Relaxed surfaces of GeTe (Cmcm)

Miller indices refer to the conventional cell with roughly a = 3.9 Å, b = 14.7 Å, c = 4.2 Å. A slab's termination, or an adsorbate's site, needn't be the most stable one. Unless it was free, the lattice is the bulk crystal's, which may come from another functional.

A (010) slab (4 Ge and 4 Te atoms), relaxed in r2SCAN+rVV10:
8
Lattice="3.9379 0 0 0 4.2499 0 0 0 26.3775" pbc="T T F"
Te 0 1.062 7.138
Ge 1.969 1.062 8.828
Ge 1.969 3.187 10.164
Te 0 3.187 11.868
Te 1.969 1.062 14.509
Ge 0 1.062 16.214
Ge 0 3.187 17.55
Te 1.969 3.187 19.24

A (130) slab (10 Ge and 10 Te atoms), relaxed in r2SCAN+rVV10:
20
Lattice="4.2499 0 0 0 9.4435 0 0 0 29.5205" pbc="T T F"
Ge 1.062 4.446 7.22
Te 3.187 2.566 7.374
Te 1.062 5.382 9.703
Ge 3.187 2 9.925
Te 3.187 8.869 10.2
Ge 1.062 3.044 10.716
Ge 3.187 8.975 12.808
Te 3.187 6.403 13.229
Te 1.062 3.168 13.299
Ge 1.062 0.576 13.68
Ge 3.187 6.404 15.841
Te 3.187 3.812 16.222
Te 1.062 0.578 16.291
Ge 1.062 7.449 16.712
Ge 3.187 3.936 18.805
Te 1.062 7.555 19.321
Ge 1.062 4.981 19.595
Te 3.187 1.599 19.818
Te 1.062 4.414 22.146
Ge 3.187 2.534 22.301

A (061) slab (14 Ge and 14 Te atoms), relaxed in r2SCAN+rVV10:
28
Lattice="3.9379 0 0 -1.9689 14.7257 0 0 0 30.0678" pbc="T T F"
Te 0 4.098 7.292
Ge 1.969 0.502 8.606
Ge 1.969 3.045 8.624
Te 0 7.768 9.315
Te 0 0.051 10.318
Ge 1.969 6.83 10.719
Ge 1.969 4.306 10.79
Te 0 11.482 11.37
Te 0 3.53 12.31
Ge 1.969 10.552 12.788
Ge 1.969 8.031 12.909
Te 1.969 0.293 13.576
Te 0 7.159 14.374
Ge 1.969 11.633 15.044
Ge 1.969 14.139 15.024
Te 1.969 3.887 15.694
Te 0 10.753 16.492
Ge 0 3.016 17.159
Ge 0 0.495 17.28
Te 1.969 7.516 17.758
Te 0 14.29 18.698
Ge 0 4.216 19.349
Ge 0 6.74 19.278
Te 1.969 10.995 19.75
Te 1.969 3.278 20.753
Ge 0 8.001 21.444
Ge 0 10.544 21.461
Te 1.969 6.948 22.776

A (110) slab (8 Ge and 8 Te atoms), relaxed in r2SCAN+rVV10:
16
Lattice="4.2499 0 0 0 7.6267 0 0 0 29.1322" pbc="T T F"
Ge 1.062 0.566 7.27
Te 3.187 6.528 8.171
Te 1.062 2.432 9.15
Ge 3.187 7.06 10.727
Ge 1.062 0.715 11.033
Te 3.187 4.806 12.009
Te 1.062 1.863 13.353
Ge 3.187 5.942 14.374
Ge 1.062 7.278 14.759
Te 3.187 3.73 15.78
Te 1.062 0.787 17.123
Ge 3.187 4.878 18.1
Ge 1.062 6.16 18.406
Te 3.187 3.162 19.982
Te 1.062 6.692 20.962
Ge 3.187 5.028 21.862
